Relaxed structures from a DFT study of S on Ru's site at the prismatic ⟨a⟩ edge dislocation in Ru (P63/mmc)

They can include metastable forms and reference structures, such as a clean host or a free molecule. Learned potentials proposed many of the starting structures, and made any amorphous part.

The defect in the dipole's cell (Ru647S), relaxed in PBEsol with the first 418 atoms held:
648
Lattice="36.5623 0 0 1.2785 27.9945 0 0 0 8.4954" pbc="T T T"
Ru 16.396 1.511 0.001
Ru 13.59 1.647 0.001
Ru 35.95 1.571 0.001
Ru 2.203 1.706 0.001
Ru 5.069 1.844 0.001
Ru 10.767 1.772 0.001
Ru 7.897 1.909 0.001
Ru 17.89 3.741 0.001
Ru 34.426 3.784 0.001
Ru 0.657 3.914 0.001
Ru 15.121 3.865 0.001
Ru 12.313 3.998 0.001
Ru 3.474 4.056 0.001
Ru 9.509 4.143 0.001
Ru 6.395 4.243 0.001
Ru 22.066 5.915 0.001
Ru 24.777 5.869 0.001
Ru 27.488 5.876 0.001
Ru 30.207 5.932 0.001
Ru 19.352 6 0.001
Ru 32.933 6.026 0.001
Ru 16.627 6.112 0.001
Ru 35.669 6.143 0.001
Ru 13.882 6.231 0.001
Ru 1.887 6.271 0.001
Ru 4.671 6.44 0
Ru 8.126 6.424 0.002
Ru 11.076 6.373 0.001
Ru 23.445 8.224 0.001
Ru 26.122 8.202 0.002
Ru 28.802 8.229 0.001
Ru 20.774 8.295 0.001
Ru 31.477 8.304 0.001
Ru 18.115 8.397 0.001
Ru 34.137 8.417 0.001
Ru 15.479 8.521 0.001
Ru 36.764 8.554 0.001
Ru 2.775 8.739 0.001
Ru 12.884 8.674 0.001
Ru 5.314 8.927 0
Ru 10.343 8.872 0.001
Ru 7.816 8.973 0
Ru 24.787 10.545 0.002
Ru 27.44 10.544 0.001
Ru 22.142 10.601 0.001
Ru 30.089 10.6 0.002
Ru 19.509 10.702 0.001
Ru 32.725 10.705 0.001
Ru 16.89 10.828 0.001
Ru 35.343 10.842 0.001
Ru 1.378 11.002 0.001
Ru 14.286 10.968 0.001
Ru 11.699 11.111 0
Ru 3.963 11.15 0
Ru 9.12 11.232 0
Ru 6.54 11.268 0
Ru 23.478 12.915 0.002
Ru 20.863 13.015 0.002
Ru 18.256 13.143 0.001
Ru 33.964 13.14 0.001
Ru 15.657 13.281 0.001
Ru 36.562 13.297 0.001
Ru 2.6 13.446 0.001
Ru 13.059 13.422 0.001
Ru 10.453 13.534 0
Ru 5.211 13.555 0
Ru 7.834 13.588 0
Ru 19.609 15.453 0.001
Ru 17.01 15.596 0.001
Ru 1.245 15.732 0.001
Ru 14.404 15.726 0.001
Ru 3.868 15.844 0.001
Ru 11.784 15.834 0.001
Ru 6.508 15.903 0
Ru 9.151 15.898 0
Ru 15.769 18.034 0.001
Ru 2.503 18.141 0.001
Ru 13.133 18.141 0.001
Ru 5.159 18.216 0.001
Ru 7.822 18.243 0
Ru 10.483 18.217 0.001
Ru 14.523 20.439 0.001
Ru 3.776 20.514 0.001
Ru 11.845 20.524 0.001
Ru 6.469 20.566 0.001
Ru 9.158 20.57 0.001
Ru 15.982 22.708 0.001
Ru 2.343 22.786 0.001
Ru 13.249 22.813 0.001
Ru 5.077 22.868 0.001
Ru 7.804 22.904 0.001
Ru 10.526 22.884 0.001
Ru 3.651 25.136 0.001
Ru 14.694 25.067 0.001
Ru 6.417 25.216 0.001
Ru 9.171 25.229 0.001
Ru 11.925 25.176 0.001
Ru 16.175 27.292 0.001
Ru 2.173 27.36 0.001
Ru 13.38 27.418 0.001
Ru 4.981 27.483 0.001
Ru 10.567 27.534 0.001
Ru 7.786 27.562 0.001
Ru 14.957 0.839 2.125
Ru 0.827 0.902 2.125
Ru 3.659 1.037 2.125
Ru 12.157 0.965 2.125
Ru 6.496 1.134 2.125
Ru 9.307 1.102 2.125
Ru 19.245 2.928 2.125
Ru 16.472 3.05 2.125
Ru 33.07 2.978 2.125
Ru 35.86 3.106 2.125
Ru 2.108 3.243 2.125
Ru 13.678 3.187 2.125
Ru 10.872 3.315 2.124
Ru 4.968 3.399 2.125
Ru 7.934 3.515 2.124
Ru 23.413 5.112 2.125
Ru 28.861 5.13 2.125
Ru 20.689 5.183 2.125
Ru 31.595 5.213 2.125
Ru 17.957 5.288 2.125
Ru 34.339 5.323 2.125
Ru 0.541 5.446 2.125
Ru 15.217 5.404 2.125
Ru 12.43 5.527 2.125
Ru 3.346 5.568 2.125
Ru 6.318 5.638 2.125
Ru 9.603 5.611 2.124
Ru 24.779 7.427 2.125
Ru 27.469 7.432 2.125
Ru 22.092 7.472 2.125
Ru 30.161 7.484 2.125
Ru 19.414 7.556 2.125
Ru 32.845 7.577 2.125
Ru 16.748 7.666 2.125
Ru 35.508 7.695 2.125
Ru 1.57 7.84 2.125
Ru 14.112 7.795 2.125
Ru 4.108 8.04 2.125
Ru 6.596 8.019 2.122
Ru 11.534 7.96 2.124
Ru 9.025 8.075 2.125
Ru 23.453 9.779 2.125
Ru 26.115 9.755 2.125
Ru 28.778 9.782 2.125
Ru 20.803 9.855 2.125
Ru 31.433 9.858 2.125
Ru 18.169 9.961 2.125
Ru 34.069 9.974 2.125
Ru 15.552 10.085 2.125
Ru 36.681 10.11 2.125
Ru 12.957 10.219 2.124
Ru 2.706 10.267 2.124
Ru 5.28 10.43 2.124
Ru 10.38 10.374 2.124
Ru 7.823 10.495 2.124
Ru 24.786 12.099 2.125
Ru 27.429 12.095 2.126
Ru 22.152 12.162 2.125
Ru 30.068 12.155 2.125
Ru 19.533 12.269 2.125
Ru 32.691 12.267 2.125
Ru 16.926 12.399 2.125
Ru 35.298 12.409 2.125
Ru 14.328 12.541 2.125
Ru 1.331 12.571 2.125
Ru 3.927 12.704 2.124
Ru 11.735 12.678 2.124
Ru 6.529 12.803 2.124
Ru 9.135 12.777 2.124
Ru 18.28 14.714 2.125
Ru 15.679 14.852 2.125
Ru 36.534 14.86 2.125
Ru 2.579 14.997 2.124
Ru 13.073 14.981 2.124
Ru 5.198 15.096 2.124
Ru 7.83 15.126 2.124
Ru 10.457 15.081 2.124
Ru 17.046 17.167 2.125
Ru 1.212 17.295 2.125
Ru 14.427 17.294 2.125
Ru 3.847 17.399 2.124
Ru 11.796 17.395 2.124
Ru 6.497 17.454 2.124
Ru 9.149 17.451 2.124
Ru 15.822 19.598 2.125
Ru 2.46 19.695 2.125
Ru 13.163 19.7 2.124
Ru 5.136 19.769 2.124
Ru 7.815 19.795 2.124
Ru 10.493 19.772 2.124
Ru 14.585 21.995 2.125
Ru 3.73 22.066 2.125
Ru 6.45 22.121 2.124
Ru 9.16 22.127 2.124
Ru 11.872 22.081 2.124
Ru 2.289 24.333 2.125
Ru 16.049 24.255 2.125
Ru 5.052 24.422 2.124
Ru 10.537 24.442 2.125
Ru 13.284 24.367 2.125
Ru 7.796 24.463 2.124
Ru 14.748 26.611 2.125
Ru 3.606 26.682 2.125
Ru 11.949 26.733 2.125
Ru 6.4 26.777 2.125
Ru 9.174 26.795 2.124
Ru 16.396 1.511 4.249
Ru 13.59 1.647 4.249
Ru 35.95 1.571 4.249
Ru 2.203 1.706 4.249
Ru 5.069 1.844 4.248
Ru 10.767 1.772 4.249
Ru 7.897 1.909 4.248
Ru 17.89 3.741 4.249
Ru 34.426 3.784 4.249
Ru 0.657 3.914 4.249
Ru 15.121 3.864 4.249
Ru 12.313 3.998 4.249
Ru 3.474 4.056 4.248
Ru 9.509 4.143 4.249
Ru 6.395 4.243 4.249
Ru 22.066 5.915 4.249
Ru 24.777 5.869 4.249
Ru 27.488 5.876 4.249
Ru 30.207 5.932 4.249
Ru 19.352 6 4.249
Ru 32.933 6.026 4.249
Ru 16.627 6.112 4.249
Ru 35.669 6.143 4.249
Ru 13.882 6.231 4.248
Ru 1.887 6.271 4.248
Ru 4.671 6.439 4.248
Ru 8.126 6.424 4.25
Ru 11.076 6.373 4.249
Ru 23.445 8.224 4.249
Ru 26.122 8.202 4.249
Ru 28.802 8.229 4.249
Ru 20.774 8.295 4.249
Ru 31.477 8.304 4.249
Ru 18.115 8.397 4.249
Ru 34.137 8.417 4.249
Ru 15.479 8.521 4.249
Ru 36.764 8.554 4.249
Ru 2.775 8.739 4.248
Ru 12.884 8.674 4.248
Ru 5.314 8.927 4.248
Ru 10.343 8.872 4.249
Ru 7.816 8.973 4.247
Ru 24.787 10.545 4.249
Ru 27.44 10.544 4.249
Ru 22.142 10.601 4.249
Ru 30.089 10.6 4.249
Ru 19.509 10.702 4.249
Ru 32.725 10.705 4.249
Ru 16.89 10.828 4.249
Ru 35.343 10.842 4.249
Ru 1.378 11.002 4.248
Ru 14.286 10.968 4.249
Ru 11.699 11.111 4.248
Ru 3.963 11.15 4.248
Ru 9.12 11.232 4.248
Ru 6.54 11.268 4.248
Ru 23.478 12.915 4.249
Ru 20.863 13.015 4.249
Ru 18.256 13.143 4.249
Ru 33.964 13.14 4.249
Ru 15.657 13.281 4.249
Ru 36.562 13.297 4.249
Ru 2.6 13.446 4.248
Ru 13.059 13.422 4.248
Ru 10.453 13.534 4.248
Ru 5.211 13.555 4.248
Ru 7.834 13.588 4.248
Ru 19.609 15.453 4.249
Ru 17.01 15.596 4.249
Ru 1.245 15.732 4.248
Ru 14.404 15.726 4.248
Ru 3.868 15.844 4.248
Ru 11.784 15.834 4.248
Ru 6.508 15.903 4.248
Ru 9.151 15.898 4.248
Ru 15.769 18.034 4.249
Ru 2.503 18.141 4.248
Ru 13.133 18.141 4.248
Ru 5.159 18.216 4.248
Ru 7.822 18.243 4.248
Ru 10.483 18.217 4.248
Ru 14.523 20.439 4.248
Ru 3.776 20.514 4.248
Ru 11.845 20.524 4.248
Ru 6.469 20.566 4.248
Ru 9.158 20.57 4.248
Ru 15.982 22.708 4.249
Ru 2.343 22.786 4.249
Ru 13.249 22.813 4.248
Ru 5.077 22.868 4.248
Ru 7.804 22.904 4.248
Ru 10.526 22.884 4.248
Ru 3.651 25.136 4.249
Ru 14.694 25.067 4.249
Ru 6.417 25.216 4.248
Ru 9.171 25.229 4.248
Ru 11.925 25.176 4.248
Ru 16.175 27.292 4.249
Ru 2.173 27.36 4.249
Ru 13.38 27.418 4.249
Ru 4.981 27.483 4.249
Ru 10.567 27.534 4.248
Ru 7.786 27.562 4.248
Ru 14.957 0.839 6.372
Ru 0.827 0.902 6.372
Ru 3.659 1.037 6.372
Ru 12.157 0.965 6.373
Ru 6.496 1.134 6.372
Ru 9.307 1.102 6.372
Ru 19.245 2.928 6.373
Ru 16.472 3.05 6.373
Ru 33.07 2.978 6.373
Ru 35.86 3.106 6.372
Ru 2.108 3.243 6.372
Ru 13.678 3.187 6.373
Ru 10.872 3.315 6.372
Ru 4.968 3.399 6.372
Ru 7.934 3.515 6.372
Ru 23.413 5.112 6.373
Ru 28.861 5.13 6.373
Ru 20.689 5.183 6.373
Ru 31.595 5.213 6.373
Ru 17.957 5.288 6.373
Ru 34.339 5.323 6.372
Ru 0.541 5.446 6.372
Ru 15.217 5.404 6.373
Ru 12.43 5.527 6.373
Ru 3.346 5.568 6.373
Ru 6.318 5.638 6.373
Ru 9.602 5.611 6.372
Ru 24.779 7.427 6.373
Ru 27.469 7.432 6.373
Ru 22.092 7.472 6.373
Ru 30.161 7.484 6.373
Ru 19.414 7.556 6.373
Ru 32.845 7.577 6.372
Ru 16.748 7.666 6.373
Ru 35.508 7.695 6.373
Ru 1.57 7.84 6.373
Ru 14.112 7.795 6.372
Ru 4.108 8.04 6.372
Ru 6.596 8.019 6.37
Ru 11.534 7.96 6.372
Ru 9.025 8.075 6.372
Ru 23.453 9.779 6.373
Ru 26.115 9.755 6.373
Ru 28.778 9.782 6.373
Ru 20.803 9.855 6.373
Ru 31.433 9.858 6.373
Ru 18.169 9.961 6.373
Ru 34.069 9.974 6.373
Ru 15.552 10.085 6.372
Ru 36.681 10.11 6.372
Ru 12.957 10.219 6.372
Ru 2.706 10.267 6.372
Ru 5.28 10.43 6.371
Ru 10.38 10.374 6.372
Ru 7.823 10.495 6.371
Ru 24.786 12.099 6.373
Ru 27.429 12.095 6.373
Ru 22.152 12.162 6.373
Ru 30.068 12.155 6.373
Ru 19.533 12.269 6.373
Ru 32.691 12.267 6.373
Ru 16.926 12.399 6.372
Ru 35.298 12.409 6.372
Ru 14.328 12.541 6.372
Ru 1.331 12.571 6.372
Ru 3.927 12.704 6.372
Ru 11.735 12.678 6.372
Ru 6.529 12.803 6.371
Ru 9.135 12.777 6.371
Ru 18.28 14.714 6.372
Ru 15.679 14.852 6.372
Ru 36.534 14.86 6.372
Ru 2.579 14.997 6.372
Ru 13.073 14.981 6.372
Ru 5.198 15.096 6.371
Ru 7.83 15.126 6.372
Ru 10.457 15.081 6.371
Ru 17.046 17.167 6.372
Ru 1.212 17.295 6.372
Ru 14.427 17.294 6.372
Ru 3.847 17.399 6.372
Ru 11.796 17.395 6.372
Ru 6.497 17.454 6.372
Ru 9.149 17.451 6.372
Ru 15.822 19.598 6.372
Ru 2.46 19.695 6.372
Ru 13.163 19.7 6.372
Ru 5.136 19.769 6.372
Ru 7.815 19.795 6.372
Ru 10.493 19.772 6.372
Ru 14.585 21.995 6.372
Ru 3.73 22.066 6.372
Ru 6.45 22.121 6.372
Ru 9.16 22.127 6.372
Ru 11.872 22.081 6.372
Ru 2.289 24.333 6.372
Ru 16.049 24.255 6.372
Ru 5.052 24.422 6.372
Ru 10.537 24.442 6.372
Ru 13.284 24.367 6.372
Ru 7.796 24.463 6.372
Ru 14.748 26.611 6.372
Ru 3.606 26.682 6.372
Ru 11.949 26.733 6.372
Ru 6.4 26.777 6.372
Ru 9.174 26.795 6.372
Ru 24.764 1.191 0.001
Ru 27.53 1.204 0.001
Ru 21.977 1.27 0.001
Ru 30.328 1.305 0.001
Ru 19.185 1.39 0.001
Ru 33.136 1.44 0.001
Ru 26.141 3.529 0.001
Ru 20.651 3.632 0.001
Ru 23.402 3.551 0.001
Ru 28.885 3.569 0.002
Ru 31.646 3.663 0.001
Ru 26.103 12.869 0.001
Ru 28.741 12.896 0.002
Ru 31.357 12.997 0.001
Ru 24.812 15.243 0.002
Ru 27.411 15.171 0.002
Ru 22.209 15.327 0.001
Ru 30.007 15.305 0.002
Ru 32.606 15.425 0.001
Ru 35.201 15.59 0.001
Ru 26.145 17.497 0.002
Ru 28.655 17.542 0.002
Ru 23.577 17.639 0.002
Ru 31.231 17.719 0.001
Ru 20.994 17.772 0.001
Ru 18.392 17.908 0.001
Ru 33.82 17.877 0.001
Ru 36.43 18.023 0.001
Ru 25.016 19.872 0.001
Ru 29.799 19.92 0.002
Ru 22.464 20.072 0.001
Ru 19.838 20.203 0.001
Ru 32.354 20.157 0.001
Ru 17.195 20.325 0.001
Ru 34.994 20.301 0.001
Ru 1.092 20.421 0.001
Ru 27.41 20.654 0.002
Ru 24.159 22.342 0.002
Ru 30.717 22.392 0.001
Ru 21.463 22.471 0.001
Ru 33.402 22.542 0.001
Ru 18.699 22.59 0.001
Ru 36.172 22.675 0.001
S 27.44 22.854 0
Ru 25.8 24.514 0.002
Ru 29.065 24.549 0.001
Ru 23.042 24.7 0.001
Ru 20.225 24.818 0.001
Ru 31.826 24.756 0.001
Ru 17.458 24.948 0.001
Ru 34.653 24.888 0.001
Ru 37.433 25.022 0.001
Ru 27.429 26.826 0.002
Ru 24.605 26.913 0.001
Ru 30.261 26.946 0.001
Ru 21.759 27.037 0.001
Ru 33.117 27.091 0.001
Ru 18.969 27.165 0.001
Ru 35.921 27.229 0.001
Ru 26.149 0.412 2.124
Ru 23.36 0.467 2.126
Ru 28.944 0.499 2.125
Ru 20.55 0.583 2.124
Ru 31.765 0.634 2.124
Ru 17.758 0.709 2.125
Ru 34.576 0.77 2.125
Ru 22.012 2.823 2.126
Ru 24.769 2.761 2.125
Ru 27.519 2.772 2.125
Ru 30.284 2.855 2.126
Ru 26.135 5.09 2.125
Ru 26.104 14.409 2.128
Ru 28.729 14.437 2.128
Ru 23.488 14.468 2.125
Ru 20.882 14.58 2.125
Ru 31.337 14.55 2.125
Ru 33.938 14.7 2.125
Ru 27.408 16.703 2.125
Ru 24.831 16.781 2.125
Ru 29.981 16.846 2.126
Ru 22.249 16.893 2.124
Ru 19.658 17.03 2.125
Ru 32.565 16.99 2.125
Ru 35.16 17.154 2.125
Ru 26.188 19.029 2.134
Ru 28.61 19.078 2.134
Ru 23.637 19.162 2.118
Ru 21.079 19.334 2.12
Ru 31.165 19.252 2.119
Ru 33.737 19.439 2.122
Ru 18.47 19.472 2.124
Ru 36.363 19.58 2.124
Ru 25.569 21.475 2.134
Ru 29.307 21.51 2.112
Ru 22.777 21.637 2.134
Ru 32.087 21.709 2.135
Ru 20.02 21.765 2.124
Ru 17.299 21.878 2.125
Ru 34.843 21.854 2.124
Ru 1.01 21.97 2.125
Ru 27.45 23.727 2.122
Ru 24.357 23.856 2.139
Ru 30.507 23.912 2.139
Ru 21.591 24.014 2.124
Ru 18.799 24.132 2.125
Ru 33.282 24.085 2.126
Ru 36.083 24.213 2.126
Ru 25.994 26.08 2.131
Ru 28.871 26.108 2.128
Ru 23.146 26.236 2.13
Ru 31.728 26.287 2.129
Ru 20.327 26.357 2.124
Ru 34.556 26.425 2.124
Ru 17.535 26.488 2.125
Ru 37.362 26.559 2.125
Ru 24.765 1.191 4.249
Ru 27.529 1.204 4.249
Ru 21.981 1.267 4.249
Ru 30.324 1.303 4.249
Ru 19.185 1.39 4.249
Ru 33.135 1.439 4.249
Ru 26.141 3.528 4.249
Ru 20.651 3.632 4.249
Ru 23.402 3.552 4.249
Ru 28.885 3.57 4.249
Ru 31.646 3.663 4.249
Ru 26.104 12.869 4.249
Ru 28.74 12.896 4.25
Ru 31.358 12.998 4.249
Ru 24.804 15.232 4.249
Ru 27.411 15.186 4.249
Ru 22.205 15.324 4.249
Ru 30.014 15.294 4.249
Ru 32.609 15.425 4.249
Ru 35.201 15.588 4.249
Ru 26.133 17.505 4.249
Ru 23.569 17.641 4.249
Ru 28.665 17.554 4.249
Ru 31.237 17.723 4.249
Ru 20.991 17.778 4.249
Ru 18.391 17.909 4.249
Ru 33.821 17.884 4.249
Ru 36.432 18.024 4.249
Ru 24.94 19.886 4.249
Ru 29.845 19.945 4.249
Ru 27.378 20.023 4.249
Ru 22.427 20.061 4.249
Ru 19.832 20.201 4.249
Ru 32.377 20.152 4.249
Ru 17.193 20.325 4.249
Ru 34.996 20.3 4.249
Ru 1.093 20.42 4.249
Ru 24.221 22.364 4.249
Ru 27.494 22.362 4.25
Ru 30.631 22.41 4.249
Ru 21.456 22.476 4.249
Ru 33.409 22.549 4.249
Ru 18.699 22.59 4.249
Ru 36.17 22.675 4.249
Ru 25.925 24.475 4.249
Ru 28.959 24.533 4.249
Ru 23.025 24.698 4.249
Ru 20.233 24.819 4.249
Ru 31.841 24.753 4.25
Ru 17.457 24.949 4.249
Ru 34.646 24.891 4.249
Ru 37.434 25.022 4.249
Ru 27.431 26.838 4.249
Ru 24.609 26.903 4.249
Ru 30.258 26.941 4.249
Ru 21.758 27.04 4.249
Ru 33.117 27.093 4.249
Ru 18.969 27.164 4.249
Ru 35.921 27.228 4.249
Ru 26.148 0.412 6.374
Ru 23.36 0.467 6.372
Ru 28.943 0.499 6.373
Ru 20.55 0.583 6.373
Ru 31.765 0.633 6.373
Ru 17.758 0.709 6.373
Ru 34.576 0.77 6.373
Ru 22.012 2.824 6.372
Ru 24.769 2.761 6.373
Ru 27.519 2.772 6.373
Ru 30.284 2.855 6.372
Ru 26.135 5.09 6.373
Ru 26.104 14.409 6.37
Ru 28.729 14.437 6.37
Ru 23.489 14.468 6.373
Ru 20.882 14.58 6.373
Ru 31.337 14.55 6.373
Ru 33.938 14.7 6.373
Ru 27.408 16.703 6.373
Ru 24.831 16.781 6.373
Ru 29.981 16.847 6.373
Ru 22.249 16.893 6.373
Ru 19.658 17.03 6.373
Ru 32.565 16.99 6.372
Ru 35.16 17.154 6.372
Ru 26.187 19.029 6.364
Ru 28.61 19.078 6.364
Ru 23.637 19.162 6.38
Ru 21.079 19.334 6.378
Ru 31.165 19.251 6.379
Ru 33.737 19.44 6.376
Ru 18.47 19.472 6.374
Ru 36.363 19.58 6.374
Ru 25.57 21.475 6.363
Ru 29.308 21.51 6.389
Ru 22.777 21.638 6.364
Ru 32.087 21.71 6.363
Ru 20.02 21.765 6.374
Ru 17.299 21.878 6.373
Ru 34.844 21.854 6.373
Ru 1.01 21.97 6.372
Ru 27.45 23.728 6.375
Ru 24.356 23.856 6.358
Ru 30.506 23.912 6.359
Ru 21.591 24.014 6.373
Ru 18.798 24.132 6.372
Ru 33.282 24.085 6.372
Ru 36.083 24.213 6.372
Ru 25.994 26.081 6.367
Ru 28.871 26.108 6.371
Ru 23.146 26.236 6.368
Ru 31.728 26.287 6.369
Ru 20.327 26.357 6.374
Ru 34.556 26.425 6.374
Ru 17.536 26.488 6.372
Ru 37.362 26.56 6.372
